Relaxed structures: P21/m TiS3(10-1) on C2/c BiVO4(110)

2 cells of TiS3(10-1) on 2 of BiVO4(110), with [010] along [1-10]; the film is strained by +2.0% and −2.5% in the plane and +0.5% along its normal. The learned potential PET-MAD placed the film on the substrate, for up to three pairs of terminations. DFT then relaxed up to 6 Å on each side of the interface, with the rest of the substrate held and the rest of the film rigid, and the same atoms of each slab alone.

The interface (16 Bi, 64 O, 60 S, 20 Ti and 16 V atoms), relaxed in r2SCAN+rVV10:
176
Lattice="-2.5544 6.323 0 -7.6664 -6.323 0 0 0 53.76" pbc="T T F"
O -4.667 -2.325 6.579
O -2.111 3.998 6.579
Bi -6.342 -4.201 6.813
Bi -3.786 2.122 6.813
O -8.31 -0.037 6.992
O -3.2 -0.037 6.992
O -5.653 1.022 7.455
O -0.542 1.022 7.455
V -8.828 -1.511 7.655
V -3.718 -1.511 7.655
O -7.395 -2.547 7.95
O -4.839 3.776 7.95
O -5.26 -4.105 8.664
O -2.704 2.218 8.664
V -6.404 1.169 8.955
V -1.294 1.169 8.955
O -9.644 -1.286 9.193
O -4.534 -1.286 9.193
O -7.072 -0.229 9.722
O -1.962 -0.229 9.722
O -7.771 -4.564 9.989
Bi -6.339 -2.432 10.05
O -5.215 1.76 9.989
Bi -3.783 3.891 10.05
Bi -8.916 0.146 11.3
Bi -3.806 0.146 11.3
O -5.08 -4.097 11.415
O -2.524 2.226 11.415
O -8.228 -2.155 11.643
O -3.117 -2.155 11.643
O -5.672 -1.178 12.075
O -3.116 5.145 12.075
V -6.385 2.811 12.432
V -1.274 2.811 12.432
O -7.664 -4.643 12.723
O -5.108 1.68 12.723
O -7.663 0.281 13.319
O -2.552 0.281 13.319
V -6.386 -0.85 13.61
V -1.275 -0.85 13.61
O -4.543 -3.183 13.967
O -1.988 3.14 13.967
O -7.099 -2.207 14.399
O -4.543 4.116 14.399
O -5.109 -0.305 14.643
O -2.553 6.018 14.643
Bi -6.386 -4.543 14.774
Bi -3.83 1.78 14.774
Bi -8.941 -1.89 15.948
Bi -3.831 -1.89 15.948
O -7.663 0.195 16.08
O -2.553 0.195 16.08
O -8.229 -4.226 16.323
O -5.673 2.097 16.323
O -5.674 -3.249 16.755
O -3.118 3.074 16.755
V -6.386 0.74 17.112
V -1.276 0.74 17.112
O -5.109 -0.391 17.403
O -2.553 5.932 17.403
O -7.664 -1.79 17.999
O -2.554 -1.79 17.999
V -6.387 -2.921 18.29
V -3.831 3.402 18.29
O -7.099 1.069 18.647
O -1.989 1.069 18.647
O -7.057 -4.29 19.062
O -4.513 2.029 19.056
O -5.098 -2.348 19.277
O -2.598 3.98 19.337
Bi -8.979 -0.281 19.433
Bi -3.85 -0.318 19.408
Bi -6.414 2.293 20.614
Bi -1.359 2.297 20.705
O -7.617 -1.852 20.764
O -2.487 -1.86 20.818
O -5.688 0.082 20.868
O -0.582 0.082 21.066
O -8.202 1.078 21.488
V -6.367 -1.264 21.735
O -3.056 1.208 21.675
O -5.1 -2.424 21.939
V -3.836 5.03 21.865
O -2.464 3.915 22.164
O -7.892 -3.928 22.755
O -5.341 2.445 22.761
V -6.483 -4.989 23.003
V -3.989 1.358 23.151
O -7.085 -1.13 23.3
O -2.034 -1.103 23.364
O -4.669 -0.125 23.422
O -9.579 -0.119 23.719
Bi -3.95 -2.315 23.884
Bi -8.842 -2.185 23.898
O -5.473 -4.211 24.057
O -3.228 1.889 24.59
S -4.206 -0.528 26.349
S -1.159 0.64 26.336
S -5.507 2.74 26.299
S -7.366 0.147 26.6
S -6.197 -3.067 26.655
S -2.388 3.996 26.665
Ti -3.358 1.698 26.785
Ti -2.159 -1.482 27.17
Ti -5.901 -1.086 28.193
Ti -7.164 2.076 28.187
S -1.684 0.638 28.323
S -8.185 -0.142 28.449
S -3.106 3.57 28.519
S -6.895 -3.293 28.554
S -5.025 1.083 28.888
S -3.772 -2.069 28.992
S -7.355 1.999 30.842
S -6.088 -1.146 30.85
S -8.021 -3.73 31.241
S -9.299 -0.569 31.241
S -2.936 0.079 31.226
S -4.213 3.24 31.226
Ti -3.938 -2.147 31.564
Ti -5.215 1.014 31.564
Ti -6.492 -4.939 32.77
Ti -7.769 -1.778 32.77
S -3.688 -0.195 33.092
S -1.11 2.32 33.106
S -4.965 2.966 33.092
S -2.387 5.482 33.106
S -5.638 -2.764 33.491
S -6.915 0.398 33.491
S -6.676 -4.992 35.431
S -7.953 -1.831 35.431
S -4.82 -0.588 35.814
S -2.239 1.927 35.829
S -6.097 2.574 35.814
S -3.517 5.088 35.829
Ti -5.822 -2.813 36.152
Ti -7.099 0.348 36.152
Ti -0.71 0.717 37.358
Ti -1.988 3.879 37.358
S -5.572 -0.862 37.68
S -2.995 1.654 37.694
S -6.849 2.3 37.68
S -4.272 4.816 37.694
S -7.523 -3.43 38.079
S -8.8 -0.268 38.079
S -0.894 0.665 40.019
S -2.171 3.826 40.019
S -5.427 -4.415 40.402
S -2.847 -1.901 40.417
S -6.705 -1.254 40.402
S -4.124 1.26 40.417
Ti -7.707 -3.48 40.74
Ti -8.984 -0.318 40.74
Ti -2.595 0.051 41.946
Ti -3.872 3.213 41.946
S -6.179 -4.689 42.268
S -3.602 -2.174 42.282
S -7.457 -1.528 42.268
S -4.879 0.988 42.282
S -1.741 2.227 42.667
S -3.018 5.388 42.667
S -2.757 -0.014 44.537
S -4.034 3.147 44.537
S -7.308 -5.107 45.031
S -4.816 -2.635 45.041
S -8.585 -1.946 45.031
S -6.093 0.527 45.041
Ti -1.928 2.151 45.336
Ti -3.205 5.313 45.336
Ti -4.321 -0.605 46.366
Ti -5.598 2.556 46.366
S -0.44 0.919 46.882
S -1.717 4.081 46.882
S -5.274 -2.817 47.036
S -6.552 0.345 47.036
S -2.324 -1.654 47.216
S -3.601 1.507 47.216

The strained slab of P21/m TiS3(10-1) alone (60 S and 20 Ti atoms), relaxed in r2SCAN+rVV10:
80
Lattice="-2.5544 6.323 0 -7.6664 -6.323 0 0 0 34.56" pbc="T T F"
S -4.252 -0.456 6.796
S -5.529 2.705 6.795
S -1.289 0.715 6.972
S -2.566 3.877 6.973
S -6.114 -3.027 7.14
S -7.392 0.135 7.14
Ti -2.252 -1.501 7.641
Ti -3.529 1.661 7.641
Ti -5.913 -1.097 8.696
Ti -7.19 2.065 8.696
S -6.928 -3.325 8.986
S -8.205 -0.164 8.986
S -1.734 0.542 8.964
S -3.012 3.703 8.964
S -3.792 -2.091 9.499
S -5.069 1.071 9.499
S -6.103 -1.165 11.373
S -7.38 1.996 11.373
S -2.948 0.071 11.749
S -4.226 3.233 11.749
S -8.034 -3.737 11.764
S -9.311 -0.576 11.764
Ti -3.95 -2.154 12.087
Ti -5.228 1.007 12.087
Ti -6.505 -4.946 13.293
Ti -7.782 -1.785 13.293
S -3.7 -0.202 13.615
S -1.123 2.313 13.629
S -4.978 2.959 13.615
S -2.4 5.475 13.629
S -5.651 -2.771 14.014
S -6.928 0.391 14.014
S -6.689 -4.999 15.955
S -7.966 -1.837 15.955
S -4.833 -0.595 16.337
S -6.11 2.567 16.337
S -2.252 1.92 16.352
S -3.529 5.081 16.352
Ti -5.835 -2.82 16.675
Ti -7.112 0.341 16.675
Ti -0.723 0.71 17.881
Ti -2 3.872 17.881
S -5.585 -0.869 18.203
S -3.008 1.647 18.217
S -6.862 2.293 18.203
S -4.285 4.809 18.217
S -7.536 -3.437 18.602
S -8.813 -0.275 18.602
S -0.907 0.658 20.543
S -2.184 3.819 20.543
S -5.44 -4.422 20.925
S -2.859 -1.908 20.94
S -6.717 -1.261 20.925
S -4.137 1.253 20.94
Ti -7.719 -3.487 21.263
Ti -8.996 -0.325 21.263
Ti -2.608 0.044 22.469
Ti -3.885 3.206 22.469
S -6.192 -4.696 22.791
S -3.615 -2.181 22.805
S -7.469 -1.535 22.791
S -4.892 0.981 22.805
S -1.754 2.22 23.19
S -3.031 5.381 23.19
S -2.769 -0.021 25.061
S -4.047 3.14 25.061
S -7.32 -5.114 25.554
S -4.829 -2.642 25.565
S -8.597 -1.953 25.554
S -6.106 0.52 25.565
Ti -1.941 2.144 25.859
Ti -3.218 5.306 25.859
Ti -4.334 -0.612 26.89
Ti -5.611 2.549 26.89
S -0.453 0.912 27.406
S -1.73 4.074 27.406
S -5.287 -2.824 27.559
S -6.564 0.338 27.559
S -2.336 -1.661 27.74
S -3.614 1.5 27.74
